Relaxed structures: Tl(0001) on La2O3(0001) (A-type sesquioxide structure)

The metal film is strained to fit the substrate, and the learned potential PET-MAD placed it. DFT then relaxed the substrate's upper half and the film's two nearest planes, with the rest of the film rigid.

The substrate's slab alone (28 La and 42 O atoms), relaxed in r2SCAN+rVV10:
70
Lattice="-9.8216 3.4023 0 1.9643 -10.207 0 0 0 32.7363" pbc="T T F"
O -1.959 -7.935 5.5
O -7.852 -4.532 5.5
O -3.923 -4.532 5.5
O 0.005 -4.532 5.5
O -5.888 -1.13 5.5
O -1.959 -1.13 5.5
O -7.852 2.272 5.5
La 0.018 -9.06 6.103
La -5.875 -5.658 6.103
La -1.947 -5.658 6.103
La -7.84 -2.256 6.103
La -3.911 -2.256 6.103
La 0.017 -2.256 6.103
La -5.875 1.147 6.103
O -3.948 -6.819 7.606
O -0.019 -6.819 7.606
O -5.912 -3.417 7.606
O -1.983 -3.417 7.606
O -7.876 -0.015 7.606
O -3.948 -0.015 7.606
O -0.019 -0.015 7.606
La -1.96 -7.936 9.084
La -7.853 -4.534 9.084
La -3.925 -4.534 9.084
La 0.004 -4.534 9.084
La -5.889 -1.131 9.084
La -1.96 -1.131 9.084
La -7.853 2.271 9.084
O 0 -9.073 9.743
O -5.893 -5.671 9.743
O -1.964 -5.671 9.743
O -7.857 -2.268 9.743
O -3.929 -2.268 9.743
O 0 -2.268 9.743
O -5.893 1.134 9.743
O -1.967 -7.943 11.527
O -7.855 -4.536 11.529
O -3.928 -4.529 11.517
O -0.003 -4.541 11.518
O -5.894 -1.127 11.527
O -1.957 -1.135 11.517
O -7.851 2.268 11.527
La 0 -9.077 12.182
La -5.886 -5.668 12.182
La -1.97 -5.669 12.182
La -7.859 -2.264 12.182
La -3.923 -2.261 12.183
La 0.003 -2.275 12.182
La -5.893 1.136 12.188
O -3.925 -6.767 13.642
O -7.893 -0.012 13.646
O -3.898 -0.022 13.648
O -0.01 -6.82 13.67
O -5.894 -3.384 13.668
O -1.962 -3.402 13.665
O -9.806 3.397 13.672
La -1.948 -7.927 15.157
La -7.858 -4.538 15.164
La -3.921 -4.541 15.17
La 0.004 -4.527 15.17
La -5.885 -1.155 15.158
La -1.971 -1.136 15.174
La -7.877 2.273 15.157
O -5.893 1.135 15.703
O 0.001 -9.072 15.781
O -5.892 -5.67 15.778
O -1.961 -5.673 15.775
O -7.856 -2.27 15.778
O -3.93 -2.269 15.777
O 0.003 -2.267 15.779

The substrate's slab alone (28 La and 42 O atoms), relaxed in r2SCAN+rVV10:
70
Lattice="-9.8216 3.4023 0 1.9643 -10.207 0 0 0 32.7363" pbc="T T F"
O -1.959 -7.935 5.5
O -7.852 -4.532 5.5
O -3.923 -4.532 5.5
O 0.005 -4.532 5.5
O -5.888 -1.13 5.5
O -1.959 -1.13 5.5
O -7.852 2.272 5.5
La 0.018 -9.06 6.103
La -5.875 -5.658 6.103
La -1.947 -5.658 6.103
La -7.84 -2.256 6.103
La -3.911 -2.256 6.103
La 0.017 -2.256 6.103
La -5.875 1.147 6.103
O -3.948 -6.819 7.606
O -0.019 -6.819 7.606
O -5.912 -3.417 7.606
O -1.983 -3.417 7.606
O -7.876 -0.015 7.606
O -3.948 -0.015 7.606
O -0.019 -0.015 7.606
La -1.96 -7.936 9.084
La -7.853 -4.534 9.084
La -3.925 -4.534 9.084
La 0.004 -4.534 9.084
La -5.889 -1.131 9.084
La -1.96 -1.131 9.084
La -7.853 2.271 9.084
O 0 -9.073 9.743
O -5.893 -5.671 9.743
O -1.964 -5.671 9.743
O -7.857 -2.268 9.743
O -3.929 -2.268 9.743
O 0 -2.268 9.743
O -5.893 1.134 9.743
O -1.964 -7.939 11.527
O -7.857 -4.536 11.527
O -3.929 -4.536 11.527
O 0 -4.536 11.527
O -5.893 -1.134 11.527
O -1.964 -1.134 11.527
O -7.857 2.268 11.527
La 0.001 -9.075 12.184
La -5.892 -5.673 12.184
La -1.963 -5.673 12.184
La -7.856 -2.27 12.184
La -3.928 -2.27 12.184
La 0.001 -2.27 12.184
La -5.892 1.132 12.184
O 1.959 -10.2 13.666
O -3.934 -6.797 13.666
O -0.005 -6.797 13.666
O -5.898 -3.395 13.666
O -1.969 -3.395 13.666
O -7.862 0.007 13.666
O -3.934 0.007 13.666
La -1.966 -7.951 15.169
La -7.859 -4.549 15.169
La -3.93 -4.549 15.169
La -0.002 -4.549 15.169
La -5.895 -1.146 15.169
La -1.966 -1.146 15.169
La -7.859 2.256 15.169
O -0.003 -9.079 15.774
O -5.896 -5.677 15.774
O -1.968 -5.677 15.774
O -7.861 -2.274 15.774
O -3.932 -2.274 15.774
O -0.003 -2.274 15.774
O -5.896 1.128 15.774

The strained film alone (36 Tl atoms), relaxed in r2SCAN+rVV10:
36
Lattice="-9.8216 3.4023 0 1.9643 -10.207 0 0 0 32.7363" pbc="T T F"
Tl 1.096 -9.774 18.175
Tl -2.177 -8.64 18.174
Tl -5.451 -7.506 18.175
Tl 0.442 -6.371 18.174
Tl -2.832 -5.237 18.174
Tl -6.106 -4.103 18.175
Tl -0.214 -2.969 18.175
Tl -3.488 -1.835 18.175
Tl -6.761 -0.701 18.174
Tl -1.521 -6.748 20.888
Tl -4.795 -5.614 20.888
Tl -8.069 -4.48 20.888
Tl -2.176 -3.346 20.888
Tl -5.45 -2.212 20.888
Tl -8.724 -1.078 20.888
Tl -2.831 0.056 20.888
Tl -6.105 1.191 20.888
Tl -9.378 2.325 20.889
Tl 1.098 -9.773 23.503
Tl -2.176 -8.638 23.503
Tl -5.45 -7.504 23.503
Tl 0.443 -6.37 23.503
Tl -2.831 -5.236 23.503
Tl -6.105 -4.102 23.503
Tl -0.212 -2.968 23.503
Tl -3.486 -1.834 23.503
Tl -6.759 -0.7 23.503
Tl -1.521 -6.748 26.261
Tl -4.795 -5.614 26.261
Tl -8.069 -4.48 26.261
Tl -2.176 -3.346 26.261
Tl -5.45 -2.212 26.261
Tl -8.724 -1.078 26.261
Tl -2.831 0.056 26.261
Tl -6.105 1.19 26.261
Tl -9.379 2.325 26.261
